Relaxed structures from a DFT study of Mn at the Σ5 (310)[001] symmetric tilt grain boundary in fcc Ir

They can include metastable forms and reference structures, such as a clean host or a free molecule. Learned potentials proposed many of the starting structures, and made any amorphous part.

A periodic cell (Ir175Mn, net moment 2.7 μB), relaxed in r2SCAN with the first 24 atoms held:
176
Lattice="7.69 6.0794 0 -7.69 6.0794 0 0 0 27.5599" pbc="T T T"
Ir -0.961 2.527 0.591
Ir 2.884 2.526 0.591
Ir -0.961 8.606 0.591
Ir 2.884 8.606 0.591
Ir -6.729 6.672 1.089
Ir -2.884 6.672 1.089
Ir 0.961 6.672 1.089
Ir 4.806 6.672 1.089
Ir -4.806 4.866 1.811
Ir -0.961 4.866 1.811
Ir 2.884 4.866 1.811
Ir -0.961 10.945 1.811
Ir -0.961 1.826 25.749
Ir -4.806 7.905 25.749
Ir -0.961 7.905 25.749
Ir 2.884 7.905 25.749
Ir -2.884 3.633 26.471
Ir 0.961 3.632 26.471
Ir -2.884 9.712 26.471
Ir 0.961 9.712 26.471
Ir -4.806 5.566 26.968
Ir -0.961 5.566 26.968
Ir 2.884 5.566 26.968
Ir 6.729 5.566 26.968
Ir -2.883 3.018 2.315
Ir 0.962 3.018 2.316
Ir -2.883 9.097 2.318
Ir 0.962 9.098 2.316
Ir -0.962 1.223 2.915
Ir -4.806 7.304 2.914
Ir -0.962 7.303 2.914
Ir 2.884 7.303 2.915
Ir 4.804 5.45 3.543
Ir -6.731 5.451 3.54
Ir -2.885 5.451 3.541
Ir 0.96 5.451 3.54
Ir -0.963 3.639 4.188
Ir 2.881 3.639 4.189
Ir -0.962 9.718 4.188
Ir 2.882 9.718 4.188
Ir 0.961 1.827 4.757
Ir -2.885 7.907 4.758
Ir 0.96 7.906 4.757
Ir 4.805 7.907 4.757
Ir -4.808 6.076 5.359
Ir -0.962 6.076 5.359
Ir 2.885 6.075 5.359
Ir 6.726 6.075 5.359
Ir -2.886 4.261 5.979
Ir 0.958 4.26 5.979
Ir 4.804 4.258 5.99
Ir 0.961 10.339 5.979
Ir -0.963 2.42 6.606
Ir 2.882 2.42 6.606
Ir -0.964 8.499 6.606
Ir 2.882 8.499 6.606
Ir -6.731 6.705 7.174
Ir -2.886 6.702 7.178
Ir 0.959 6.704 7.174
Ir 4.804 6.704 7.178
Ir -4.808 4.864 7.805
Ir -0.963 4.864 7.806
Ir 2.875 4.863 7.81
Ir -0.957 10.943 7.809
Ir -2.887 3.049 8.423
Ir 0.959 3.044 8.423
Ir -2.886 9.133 8.418
Ir 0.957 9.123 8.423
Ir -0.963 1.217 9.023
Ir -4.806 7.295 9.033
Ir -0.967 7.295 9.034
Ir 2.88 7.296 9.023
Ir -6.732 5.485 9.589
Ir -2.886 5.487 9.61
Ir 0.961 5.485 9.589
Ir 4.804 5.489 9.6
Ir -0.967 3.676 10.245
Ir 2.876 3.665 10.247
Ir -0.96 9.745 10.246
Ir 2.884 9.755 10.245
Ir 0.961 1.823 10.868
Ir -2.888 7.904 10.861
Ir 0.953 7.902 10.868
Ir 4.802 7.886 10.861
Ir -4.801 6.098 11.48
Ir -0.977 6.098 11.481
Ir 2.874 6.108 11.466
Ir 6.729 6.107 11.466
Ir -2.888 4.25 11.96
Ir 4.801 4.249 11.968
Ir 0.949 4.262 11.973
Ir 0.963 10.341 11.973
Ir -0.964 2.441 12.689
Ir 2.877 2.469 12.687
Ir 2.878 8.521 12.689
Ir -0.963 8.55 12.689
Ir -6.724 6.601 13.187
Mn -2.888 6.578 13.218
Ir 0.949 6.601 13.187
Ir 4.803 6.589 13.188
Ir 0.955 3.543 14.371
Ir -2.884 3.561 14.361
Ir -2.885 9.605 14.365
Ir 0.965 9.622 14.371
Ir -4.825 5.467 14.88
Ir -0.947 5.467 14.88
Ir 2.883 5.471 14.861
Ir 6.725 5.471 14.86
Ir 0.953 1.204 15.591
Ir -2.887 7.271 15.587
Ir 0.961 7.284 15.592
Ir 4.802 7.284 15.588
Ir -0.97 3.05 16.091
Ir 2.881 3.05 16.087
Ir -0.964 9.13 16.088
Ir 2.887 9.129 16.091
Ir 0.961 4.846 16.697
Ir 4.803 4.843 16.687
Ir -2.887 4.853 16.686
Ir 0.955 10.925 16.696
Ir -4.81 6.698 17.312
Ir -0.963 6.698 17.312
Ir 2.882 6.701 17.318
Ir 6.725 6.701 17.318
Ir -2.884 2.431 17.967
Ir 0.96 2.431 17.966
Ir -2.884 8.519 17.971
Ir 0.961 8.511 17.966
Ir -4.807 4.247 18.534
Ir -0.965 4.247 18.534
Ir 2.877 4.246 18.527
Ir -0.959 10.325 18.527
Ir -6.733 6.077 19.139
Ir -2.887 6.081 19.135
Ir 0.96 6.077 19.139
Ir 4.803 6.075 19.136
Ir -0.962 1.813 19.755
Ir -4.809 7.893 19.756
Ir -0.961 7.893 19.756
Ir 2.883 7.893 19.755
Ir -2.886 3.657 20.383
Ir 0.958 3.655 20.383
Ir -2.886 9.732 20.375
Ir 0.961 9.735 20.383
Ir 2.883 5.449 20.954
Ir 6.728 5.45 20.954
Ir -4.807 5.452 20.953
Ir -0.962 5.452 20.953
Ir 0.959 1.214 21.581
Ir -2.886 7.293 21.581
Ir 0.96 7.293 21.581
Ir 4.804 7.293 21.579
Ir -0.962 3.03 22.2
Ir 2.883 3.03 22.201
Ir -0.96 9.11 22.201
Ir 2.884 9.109 22.199
Ir -2.884 4.861 22.803
Ir 0.96 4.861 22.803
Ir 4.806 4.86 22.8
Ir 0.961 10.941 22.803
Ir -4.808 6.674 23.371
Ir -0.963 6.674 23.371
Ir 2.882 6.674 23.371
Ir 6.726 6.674 23.371
Ir -2.884 2.406 24.018
Ir 0.961 2.407 24.019
Ir -2.884 8.487 24.018
Ir 0.961 8.486 24.019
Ir -4.805 4.26 24.645
Ir -0.96 4.26 24.645
Ir 2.885 4.26 24.644
Ir -0.961 10.339 24.644
Ir -6.728 6.055 25.244
Ir -2.883 6.055 25.244
Ir 0.962 6.054 25.244
Ir 4.807 6.056 25.245

A slab (Ir175Mn, net moment 3.5 μB), relaxed in r2SCAN with the first 24 atoms held:
176
Lattice="7.69 6.0794 0 -7.69 6.0794 0 0 0 39.18" pbc="T T F"
Ir -0.961 1.838 17.777
Ir -4.806 7.916 17.777
Ir -0.96 7.917 17.777
Ir 2.884 7.917 17.777
Ir -2.883 3.642 18.5
Ir 0.962 3.641 18.5
Ir -2.883 9.721 18.5
Ir 0.962 9.721 18.5
Ir -4.806 5.579 18.999
Ir -0.961 5.579 18.999
Ir 2.884 5.579 18.999
Ir 6.73 5.579 18.999
Ir -0.961 2.539 20.18
Ir 2.884 2.539 20.18
Ir -0.96 8.618 20.18
Ir 2.884 8.618 20.18
Ir -6.728 6.681 20.678
Ir -2.883 6.681 20.678
Ir 0.962 6.681 20.678
Ir 4.807 6.681 20.678
Ir -4.806 4.878 21.401
Ir -0.961 4.878 21.401
Ir 2.884 4.877 21.401
Ir -0.96 10.957 21.401
Ir -2.888 3.672 6.49
Ir 0.957 3.672 6.49
Ir -2.888 9.751 6.49
Ir 0.957 9.751 6.49
Ir -4.81 5.445 7.03
Ir -0.965 5.445 7.03
Ir 2.88 5.445 7.03
Ir 6.725 5.445 7.03
Ir 0.959 1.214 7.559
Ir -2.886 7.293 7.559
Ir 0.959 7.293 7.559
Ir 4.804 7.293 7.559
Ir -0.965 3.026 8.089
Ir 2.88 3.026 8.089
Ir -0.965 9.106 8.089
Ir 2.88 9.106 8.089
Ir -2.885 4.899 8.76
Ir 0.96 4.899 8.76
Ir 4.805 4.899 8.76
Ir 0.96 10.979 8.76
Ir -4.807 6.736 9.355
Ir -0.962 6.736 9.355
Ir 2.883 6.736 9.355
Ir 6.728 6.736 9.355
Ir -2.885 2.44 9.961
Ir 0.96 2.439 9.961
Ir -2.885 8.519 9.961
Ir 0.96 8.519 9.961
Ir -4.807 4.262 10.563
Ir -0.962 4.262 10.563
Ir 2.883 4.262 10.563
Ir -0.962 10.341 10.563
Ir -6.73 6.092 11.167
Ir -2.885 6.092 11.167
Ir 0.96 6.092 11.167
Ir 4.805 6.092 11.167
Ir -0.963 1.833 11.796
Ir -4.808 7.913 11.796
Ir -0.963 7.913 11.796
Ir 2.882 7.912 11.796
Ir -2.885 3.655 12.394
Ir 0.96 3.655 12.393
Ir -2.885 9.735 12.394
Ir 0.96 9.735 12.393
Ir -4.806 5.466 12.983
Ir -0.961 5.466 12.983
Ir 2.884 5.466 12.984
Ir 6.728 5.466 12.984
Ir 0.96 1.23 13.616
Ir -2.885 7.309 13.616
Ir 0.96 7.309 13.616
Ir 4.805 7.309 13.616
Ir -0.962 3.044 14.23
Ir 2.883 3.044 14.23
Ir -0.962 9.124 14.23
Ir 2.883 9.124 14.23
Ir -2.885 4.872 14.827
Ir 0.96 4.872 14.827
Ir 4.805 4.872 14.827
Ir 0.96 10.951 14.826
Ir -4.806 6.686 15.398
Ir -0.961 6.686 15.398
Ir 2.884 6.686 15.398
Ir 6.729 6.686 15.398
Ir -2.884 2.422 16.051
Ir 0.961 2.422 16.051
Ir -2.884 8.502 16.051
Ir 0.961 8.502 16.051
Ir -4.806 4.273 16.672
Ir -0.96 4.273 16.672
Ir 2.884 4.273 16.672
Ir -0.96 10.353 16.672
Ir -6.728 6.066 17.274
Ir -2.884 6.066 17.275
Ir 0.961 6.066 17.274
Ir 4.807 6.067 17.275
Ir -2.883 3.025 21.904
Ir 0.961 3.027 21.903
Ir -2.884 9.106 21.906
Ir 0.962 9.106 21.903
Ir -0.962 1.232 22.507
Ir -4.806 7.313 22.505
Ir -0.961 7.313 22.505
Ir 2.886 7.311 22.507
Ir -6.729 5.462 23.126
Ir -2.884 5.462 23.126
Ir 0.962 5.462 23.126
Ir 4.806 5.458 23.134
Ir -0.961 3.646 23.78
Ir 2.883 3.645 23.781
Ir -0.961 9.725 23.781
Ir 2.883 9.725 23.78
Ir 0.96 1.832 24.351
Ir -2.885 7.913 24.35
Ir 0.96 7.912 24.351
Ir 4.805 7.912 24.353
Ir -4.807 6.084 24.947
Ir -0.962 6.084 24.947
Ir 2.884 6.082 24.949
Ir 6.727 6.083 24.948
Ir -2.885 4.269 25.561
Ir 0.96 4.268 25.56
Ir 4.805 4.264 25.582
Ir 0.961 10.347 25.561
Ir -0.96 2.426 26.194
Ir 2.883 2.425 26.195
Ir -0.961 8.506 26.194
Ir 2.882 8.506 26.194
Ir -6.728 6.697 26.78
Ir -2.885 6.697 26.783
Ir 0.957 6.697 26.781
Ir 4.805 6.697 26.784
Ir -4.808 4.874 27.382
Ir -0.963 4.875 27.383
Ir 2.875 4.875 27.392
Ir -0.955 10.955 27.391
Ir 0.965 3.049 28.012
Ir -2.885 3.053 28.008
Ir -2.884 9.137 28
Ir 0.955 9.13 28.012
Ir -0.958 1.222 28.612
Ir -4.801 7.3 28.619
Ir -0.969 7.301 28.62
Ir 2.879 7.301 28.611
Ir -6.73 5.481 29.203
Ir -2.885 5.488 29.229
Ir 0.962 5.481 29.203
Ir 4.805 5.476 29.22
Ir -0.963 3.7 29.819
Ir 2.884 3.689 29.834
Ir -0.962 9.769 29.832
Ir 2.884 9.779 29.819
Ir 0.962 1.859 30.412
Ir -2.885 7.934 30.443
Ir 0.958 7.939 30.412
Ir 4.805 7.921 30.408
Ir -4.78 6.072 31.1
Ir -0.995 6.072 31.103
Ir 2.881 6.061 31.087
Ir 6.726 6.06 31.086
Ir -2.886 4.223 31.573
Ir 4.804 4.235 31.629
Ir 0.936 4.268 31.617
Ir 0.981 10.347 31.617
Ir -0.959 2.399 32.138
Ir 2.875 8.478 32.139
Ir 2.859 2.415 32.155
Ir -0.942 8.495 32.155
Ir -6.716 6.711 32.678
Ir 0.941 6.711 32.677
Ir 4.803 6.706 32.686
Mn -2.886 6.713 32.819

A slab (Ir175Mn, net moment 2.8 μB), relaxed in r2SCAN with the first 24 atoms held:
176
Lattice="7.69 6.0794 0 -7.69 6.0794 0 0 0 39.18" pbc="T T F"
Ir -0.961 1.838 17.777
Ir -4.806 7.916 17.777
Ir -0.96 7.917 17.777
Ir 2.884 7.917 17.777
Ir -2.883 3.642 18.5
Ir 0.962 3.641 18.5
Ir -2.883 9.721 18.5
Ir 0.962 9.721 18.5
Ir -4.806 5.579 18.999
Ir -0.961 5.579 18.999
Ir 2.884 5.579 18.999
Ir 6.73 5.579 18.999
Ir -0.961 2.539 20.18
Ir 2.884 2.539 20.18
Ir -0.96 8.618 20.18
Ir 2.884 8.618 20.18
Ir -6.728 6.681 20.678
Ir -2.883 6.681 20.678
Ir 0.962 6.681 20.678
Ir 4.807 6.681 20.678
Ir -4.806 4.878 21.401
Ir -0.961 4.878 21.401
Ir 2.884 4.877 21.401
Ir -0.96 10.957 21.401
Ir -2.888 3.672 6.49
Ir 0.957 3.671 6.49
Ir -2.888 9.751 6.49
Ir 0.957 9.751 6.49
Ir -4.81 5.445 7.03
Ir -0.965 5.445 7.03
Ir 2.88 5.444 7.03
Ir 6.725 5.445 7.03
Ir 0.959 1.213 7.559
Ir -2.886 7.293 7.559
Ir 0.959 7.292 7.559
Ir 4.804 7.292 7.559
Ir -0.965 3.026 8.089
Ir 2.88 3.026 8.089
Ir -0.965 9.105 8.089
Ir 2.88 9.105 8.089
Ir -2.885 4.899 8.76
Ir 0.96 4.899 8.76
Ir 4.805 4.899 8.76
Ir 0.96 10.978 8.76
Ir -4.807 6.736 9.355
Ir -0.962 6.736 9.355
Ir 2.883 6.736 9.355
Ir 6.728 6.736 9.355
Ir -2.885 2.439 9.961
Ir 0.96 2.439 9.961
Ir -2.885 8.519 9.961
Ir 0.96 8.519 9.961
Ir -4.807 4.262 10.563
Ir -0.962 4.262 10.563
Ir 2.883 4.262 10.563
Ir -0.962 10.341 10.563
Ir -6.73 6.092 11.167
Ir -2.885 6.092 11.167
Ir 0.96 6.092 11.167
Ir 4.805 6.092 11.167
Ir -0.963 1.833 11.796
Ir -4.808 7.912 11.796
Ir -0.963 7.912 11.796
Ir 2.882 7.912 11.796
Ir -2.885 3.655 12.394
Ir 0.96 3.655 12.394
Ir -2.885 9.734 12.394
Ir 0.96 9.734 12.394
Ir -4.806 5.466 12.984
Ir -0.961 5.466 12.984
Ir 2.884 5.466 12.984
Ir 6.729 5.466 12.984
Ir 0.96 1.229 13.616
Ir -2.884 7.309 13.616
Ir 0.96 7.309 13.616
Ir 4.805 7.309 13.616
Ir -0.962 3.044 14.23
Ir 2.883 3.044 14.23
Ir -0.962 9.123 14.23
Ir 2.883 9.123 14.23
Ir -2.885 4.872 14.827
Ir 0.96 4.872 14.827
Ir 4.805 4.872 14.827
Ir 0.96 10.951 14.827
Ir -4.806 6.685 15.398
Ir -0.961 6.685 15.398
Ir 2.884 6.685 15.398
Ir 6.729 6.685 15.398
Ir -2.884 2.422 16.051
Ir 0.961 2.422 16.051
Ir -2.884 8.502 16.051
Ir 0.961 8.502 16.051
Ir -4.805 4.273 16.672
Ir -0.96 4.273 16.672
Ir 2.884 4.273 16.672
Ir -0.96 10.352 16.672
Ir -6.728 6.066 17.274
Ir -2.884 6.066 17.275
Ir 0.961 6.066 17.275
Ir 4.806 6.066 17.275
Ir -2.884 3.026 21.904
Ir 0.961 3.027 21.902
Ir -2.884 9.106 21.905
Ir 0.962 9.106 21.902
Ir -0.962 1.232 22.506
Ir -4.806 7.314 22.506
Ir -0.961 7.314 22.506
Ir 2.885 7.311 22.506
Ir -6.728 5.461 23.127
Ir -2.884 5.463 23.126
Ir 0.96 5.461 23.126
Ir 4.806 5.458 23.136
Ir -0.961 3.646 23.779
Ir 2.883 3.646 23.781
Ir -0.961 9.726 23.781
Ir 2.884 9.725 23.779
Ir 0.96 1.832 24.349
Ir 0.96 7.912 24.349
Ir -2.884 7.911 24.352
Ir 4.805 7.912 24.35
Ir -4.805 6.084 24.949
Ir -0.963 6.084 24.949
Ir 2.879 6.085 24.951
Ir 6.732 6.086 24.95
Ir -2.884 4.271 25.561
Ir 0.961 4.267 25.562
Ir 4.806 4.268 25.567
Ir 0.961 10.346 25.562
Ir -0.961 2.426 26.191
Ir 2.884 2.426 26.197
Ir -0.961 8.505 26.197
Ir 2.883 8.505 26.19
Ir -6.731 6.695 26.779
Ir -2.884 6.7 26.794
Ir 0.963 6.694 26.779
Ir 4.805 6.696 26.787
Ir -4.803 4.872 27.38
Ir -0.966 4.871 27.38
Ir 2.879 4.871 27.383
Ir -0.959 10.951 27.383
Ir -2.885 3.048 28.005
Ir 0.96 3.053 28.01
Ir -2.884 9.131 28.014
Ir 0.959 9.133 28.01
Ir -0.959 1.219 28.611
Ir -4.805 7.298 28.618
Ir -0.963 7.298 28.62
Ir 2.879 7.298 28.612
Ir -6.72 5.487 29.21
Ir -2.885 5.488 29.227
Ir 0.95 5.486 29.21
Ir 4.805 5.467 29.221
Ir -0.957 3.696 29.818
Ir 2.886 3.689 29.82
Ir -0.964 9.768 29.82
Ir 2.878 9.774 29.818
Ir 0.975 1.864 30.423
Mn -2.886 7.925 30.4
Ir 0.945 7.944 30.424
Ir 4.805 7.937 30.406
Ir -4.8 6.066 31.085
Ir -0.972 6.065 31.085
Ir 2.881 6.063 31.078
Ir 6.727 6.062 31.078
Ir 4.804 4.237 31.613
Ir -2.886 4.256 31.603
Ir 0.968 4.256 31.618
Ir 0.951 10.335 31.618
Ir -0.965 2.403 32.139
Ir 2.913 2.404 32.119
Ir -0.998 8.483 32.118
Ir 2.883 8.482 32.14
Ir -6.734 6.705 32.688
Ir -2.887 6.742 32.657
Ir 0.961 6.706 32.688
Ir 4.804 6.711 32.675

A slab (Ir175Mn, net moment 3.3 μB), relaxed in r2SCAN with the first 24 atoms held:
176
Lattice="7.69 6.0794 0 -7.69 6.0794 0 0 0 39.18" pbc="T T F"
Ir -0.961 1.838 17.777
Ir -4.806 7.916 17.777
Ir -0.96 7.917 17.777
Ir 2.884 7.917 17.777
Ir -2.883 3.642 18.5
Ir 0.962 3.641 18.5
Ir -2.883 9.721 18.5
Ir 0.962 9.721 18.5
Ir -4.806 5.579 18.999
Ir -0.961 5.579 18.999
Ir 2.884 5.579 18.999
Ir 6.73 5.579 18.999
Ir -0.961 2.539 20.18
Ir 2.884 2.539 20.18
Ir -0.96 8.618 20.18
Ir 2.884 8.618 20.18
Ir -6.728 6.681 20.678
Ir -2.883 6.681 20.678
Ir 0.962 6.681 20.678
Ir 4.807 6.681 20.678
Ir -4.806 4.878 21.401
Ir -0.961 4.878 21.401
Ir 2.884 4.877 21.401
Ir -0.96 10.957 21.401
Ir -2.888 3.671 6.49
Ir 0.957 3.671 6.49
Ir -2.888 9.751 6.49
Ir 0.957 9.751 6.49
Ir -4.81 5.445 7.03
Ir -0.965 5.445 7.03
Ir 2.88 5.445 7.03
Ir 6.725 5.445 7.03
Ir 0.959 1.213 7.559
Ir -2.886 7.293 7.559
Ir 0.959 7.293 7.559
Ir 4.804 7.293 7.559
Ir -0.965 3.026 8.089
Ir 2.88 3.026 8.089
Ir -0.965 9.105 8.089
Ir 2.88 9.105 8.088
Ir -2.885 4.899 8.76
Ir 0.96 4.899 8.76
Ir 4.805 4.899 8.76
Ir 0.96 10.978 8.76
Ir -4.807 6.736 9.355
Ir -0.962 6.736 9.355
Ir 2.883 6.736 9.355
Ir 6.728 6.736 9.355
Ir -2.885 2.439 9.961
Ir 0.96 2.439 9.961
Ir -2.885 8.519 9.961
Ir 0.96 8.519 9.961
Ir -4.807 4.262 10.563
Ir -0.962 4.262 10.563
Ir 2.883 4.262 10.563
Ir -0.962 10.341 10.563
Ir -6.73 6.092 11.167
Ir -2.885 6.092 11.167
Ir 0.96 6.092 11.167
Ir 4.805 6.092 11.167
Ir -0.963 1.833 11.796
Ir -4.808 7.912 11.796
Ir -0.963 7.912 11.796
Ir 2.882 7.912 11.796
Ir -2.885 3.655 12.393
Ir 0.96 3.655 12.393
Ir -2.885 9.734 12.393
Ir 0.96 9.734 12.393
Ir -4.806 5.466 12.983
Ir -0.961 5.466 12.983
Ir 2.884 5.466 12.984
Ir 6.728 5.466 12.984
Ir 0.96 1.229 13.616
Ir -2.884 7.309 13.616
Ir 0.96 7.309 13.616
Ir 4.805 7.309 13.616
Ir -0.962 3.044 14.23
Ir 2.883 3.044 14.23
Ir -0.962 9.123 14.23
Ir 2.883 9.123 14.23
Ir -2.885 4.872 14.826
Ir 0.96 4.872 14.827
Ir 4.805 4.872 14.827
Ir 0.96 10.951 14.826
Ir -4.806 6.685 15.398
Ir -0.961 6.685 15.398
Ir 2.884 6.685 15.398
Ir 6.729 6.685 15.398
Ir -2.884 2.422 16.051
Ir 0.961 2.422 16.051
Ir -2.884 8.501 16.051
Ir 0.961 8.502 16.051
Ir -4.806 4.273 16.672
Ir -0.961 4.273 16.672
Ir 2.885 4.273 16.672
Ir -0.961 10.352 16.672
Ir -6.728 6.066 17.274
Ir -2.884 6.066 17.275
Ir 0.961 6.066 17.275
Ir 4.806 6.066 17.275
Ir -2.883 3.027 21.905
Ir 0.96 3.026 21.905
Ir -2.885 9.105 21.903
Ir 0.962 9.106 21.903
Ir -0.961 1.233 22.507
Ir -4.806 7.312 22.504
Ir -0.961 7.312 22.506
Ir 2.885 7.311 22.504
Ir -6.73 5.461 23.127
Ir -2.884 5.461 23.127
Ir 0.961 5.461 23.127
Ir 4.807 5.461 23.126
Ir -0.962 3.645 23.781
Ir 2.883 3.644 23.779
Ir -0.961 9.722 23.783
Ir 2.884 9.724 23.779
Ir 0.96 1.831 24.353
Ir -2.887 7.91 24.351
Ir 0.962 7.911 24.351
Ir 4.805 7.91 24.352
Ir -4.807 6.082 24.946
Ir -0.962 6.082 24.949
Ir 2.883 6.082 24.945
Ir 6.728 6.082 24.947
Ir -2.884 4.266 25.563
Ir 0.96 4.267 25.563
Ir 4.8 4.269 25.564
Ir 0.965 10.349 25.564
Ir -0.961 2.424 26.197
Ir 2.884 2.421 26.195
Ir -0.962 8.513 26.181
Ir 2.882 8.501 26.195
Ir -6.729 6.691 26.783
Ir -2.883 6.693 26.787
Ir 0.959 6.693 26.787
Ir 4.803 6.691 26.783
Ir -4.81 4.867 27.381
Ir -0.963 4.869 27.392
Ir 2.884 4.867 27.381
Ir -0.963 10.955 27.386
Ir -2.883 3.047 28.012
Ir 0.958 3.047 28.012
Ir -2.883 9.126 28.01
Ir 0.958 9.127 28.009
Ir -0.963 1.213 28.612
Ir -4.808 7.299 28.614
Ir -0.962 7.296 28.606
Ir 2.884 7.3 28.614
Ir -6.731 5.468 29.219
Ir -2.883 5.472 29.212
Ir 0.959 5.472 29.211
Ir 4.806 5.468 29.218
Ir -0.963 3.696 29.843
Ir 2.878 3.688 29.82
Ir -0.962 9.754 29.835
Ir 2.887 9.768 29.82
Ir 0.962 1.857 30.417
Ir -2.873 7.919 30.41
Ir 0.946 7.918 30.411
Ir 4.801 7.936 30.417
Ir -4.796 6.057 31.085
Mn -0.964 6.058 31.069
Ir 2.867 6.057 31.084
Ir 6.725 6.066 31.081
Ir 4.803 4.242 31.622
Ir -2.901 4.255 31.634
Ir 0.974 4.256 31.633
Ir 0.961 10.322 31.622
Ir -0.965 2.41 32.148
Ir 2.893 2.394 32.144
Ir -0.965 8.441 32.149
Ir 2.868 8.473 32.144
Ir -6.731 6.697 32.677
Ir -2.836 6.688 32.672
Ir 0.906 6.687 32.672
Ir 4.801 6.696 32.677

A slab (Ir175Mn, net moment 3.4 μB), relaxed in r2SCAN with the first 24 atoms held:
176
Lattice="7.69 6.0794 0 -7.69 6.0794 0 0 0 39.18" pbc="T T F"
Ir -0.961 1.838 17.777
Ir -4.806 7.916 17.777
Ir -0.96 7.917 17.777
Ir 2.884 7.917 17.777
Ir -2.883 3.642 18.5
Ir 0.962 3.641 18.5
Ir -2.883 9.721 18.5
Ir 0.962 9.721 18.5
Ir -4.806 5.579 18.999
Ir -0.961 5.579 18.999
Ir 2.884 5.579 18.999
Ir 6.73 5.579 18.999
Ir -0.961 2.539 20.18
Ir 2.884 2.539 20.18
Ir -0.96 8.618 20.18
Ir 2.884 8.618 20.18
Ir -6.728 6.681 20.678
Ir -2.883 6.681 20.678
Ir 0.962 6.681 20.678
Ir 4.807 6.681 20.678
Ir -4.806 4.878 21.401
Ir -0.961 4.878 21.401
Ir 2.884 4.877 21.401
Ir -0.96 10.957 21.401
Ir -2.887 3.666 6.491
Ir 0.958 3.666 6.491
Ir -2.887 9.746 6.491
Ir 0.958 9.746 6.491
Ir -4.809 5.439 7.031
Ir -0.964 5.439 7.031
Ir 2.881 5.439 7.031
Ir 6.726 5.439 7.031
Ir 0.959 1.208 7.56
Ir -2.886 7.287 7.56
Ir 0.959 7.287 7.56
Ir 4.804 7.287 7.56
Ir -0.964 3.02 8.09
Ir 2.881 3.021 8.09
Ir -0.964 9.1 8.09
Ir 2.881 9.1 8.09
Ir -2.885 4.894 8.761
Ir 0.96 4.894 8.761
Ir 4.805 4.894 8.761
Ir 0.96 10.973 8.761
Ir -4.807 6.731 9.356
Ir -0.962 6.731 9.356
Ir 2.883 6.731 9.356
Ir 6.728 6.731 9.356
Ir -2.884 2.434 9.962
Ir 0.961 2.434 9.962
Ir -2.884 8.514 9.962
Ir 0.961 8.514 9.962
Ir -4.807 4.257 10.564
Ir -0.962 4.257 10.564
Ir 2.883 4.257 10.564
Ir -0.962 10.337 10.564
Ir -6.73 6.087 11.168
Ir -2.885 6.087 11.168
Ir 0.96 6.087 11.168
Ir 4.805 6.087 11.168
Ir -0.963 1.829 11.797
Ir -4.808 7.908 11.797
Ir -0.963 7.908 11.797
Ir 2.882 7.908 11.797
Ir -2.885 3.651 12.394
Ir 0.96 3.651 12.394
Ir -2.885 9.731 12.394
Ir 0.96 9.731 12.394
Ir -4.806 5.462 12.984
Ir -0.961 5.462 12.984
Ir 2.884 5.462 12.984
Ir 6.729 5.462 12.984
Ir 0.96 1.226 13.617
Ir -2.884 7.306 13.616
Ir 0.961 7.306 13.617
Ir 4.806 7.306 13.616
Ir -0.962 3.041 14.231
Ir 2.883 3.041 14.231
Ir -0.962 9.121 14.231
Ir 2.883 9.121 14.231
Ir -2.885 4.869 14.827
Ir 0.96 4.869 14.827
Ir 4.805 4.869 14.827
Ir 0.96 10.949 14.827
Ir -4.806 6.683 15.398
Ir -0.961 6.683 15.398
Ir 2.884 6.683 15.398
Ir 6.729 6.684 15.398
Ir -2.884 2.421 16.051
Ir 0.961 2.42 16.051
Ir -2.884 8.5 16.052
Ir 0.961 8.5 16.051
Ir -4.805 4.272 16.672
Ir -0.961 4.272 16.673
Ir 2.885 4.272 16.672
Ir -0.961 10.351 16.673
Ir -6.728 6.065 17.275
Ir -2.884 6.065 17.275
Ir 0.961 6.065 17.275
Ir 4.806 6.065 17.275
Ir -2.883 3.027 21.904
Ir 0.961 3.027 21.904
Ir -2.883 9.108 21.903
Ir 0.961 9.108 21.903
Ir -0.96 1.232 22.513
Ir -4.805 7.315 22.506
Ir -0.96 7.314 22.506
Ir 2.884 7.314 22.505
Ir -6.726 5.463 23.127
Ir -2.883 5.466 23.125
Ir 0.96 5.465 23.126
Ir 4.803 5.463 23.127
Ir -0.962 3.649 23.78
Ir 2.883 3.648 23.779
Ir -0.961 9.73 23.78
Ir 2.885 9.727 23.78
Ir 0.96 1.834 24.352
Ir -2.883 7.916 24.352
Ir 0.96 7.916 24.352
Ir 4.806 7.914 24.352
Ir -4.805 6.087 24.947
Ir -0.961 6.088 24.948
Ir 2.881 6.086 24.947
Ir 6.728 6.085 24.959
Ir -2.884 4.273 25.561
Ir 0.961 4.273 25.561
Ir 4.805 4.273 25.563
Ir 0.962 10.353 25.563
Ir -0.961 2.429 26.192
Ir 2.888 2.432 26.189
Ir -0.961 8.509 26.202
Ir 2.88 8.512 26.19
Ir -6.72 6.703 26.792
Ir -2.882 6.7 26.786
Ir 0.959 6.701 26.786
Ir 4.796 6.703 26.792
Ir -4.807 4.873 27.382
Ir -0.962 4.878 27.382
Ir 2.883 4.872 27.381
Ir -0.962 10.96 27.378
Ir -2.884 3.059 28.006
Ir 0.96 3.058 28.005
Ir -2.878 9.135 28.019
Ir 0.953 9.134 28.018
Ir -0.963 1.227 28.617
Ir -4.809 7.309 28.598
Ir -0.962 7.31 28.639
Ir 2.886 7.309 28.598
Ir -6.726 5.481 29.215
Ir -2.879 5.488 29.219
Ir 0.956 5.488 29.219
Ir 4.804 5.481 29.216
Ir -0.962 3.692 29.817
Ir 2.882 3.701 29.817
Ir -0.962 9.76 29.847
Ir 2.884 9.78 29.818
Ir 0.958 1.859 30.407
Ir -2.88 7.942 30.447
Ir 0.953 7.943 30.448
Ir 4.808 7.938 30.406
Ir 6.726 6.042 31.111
Ir -4.803 6.085 31.061
Ir -0.962 6.066 31.086
Ir 2.876 6.086 31.06
Ir -2.879 4.247 31.614
Ir 0.953 4.247 31.614
Ir 4.769 4.276 31.606
Ir 0.995 10.357 31.607
Ir -0.964 2.402 32.141
Ir 2.884 2.407 32.144
Ir 2.88 8.487 32.144
Mn -0.963 8.574 32.325
Ir -6.714 6.73 32.687
Ir -2.908 6.68 32.688
Ir 0.982 6.68 32.689
Ir 4.785 6.73 32.687
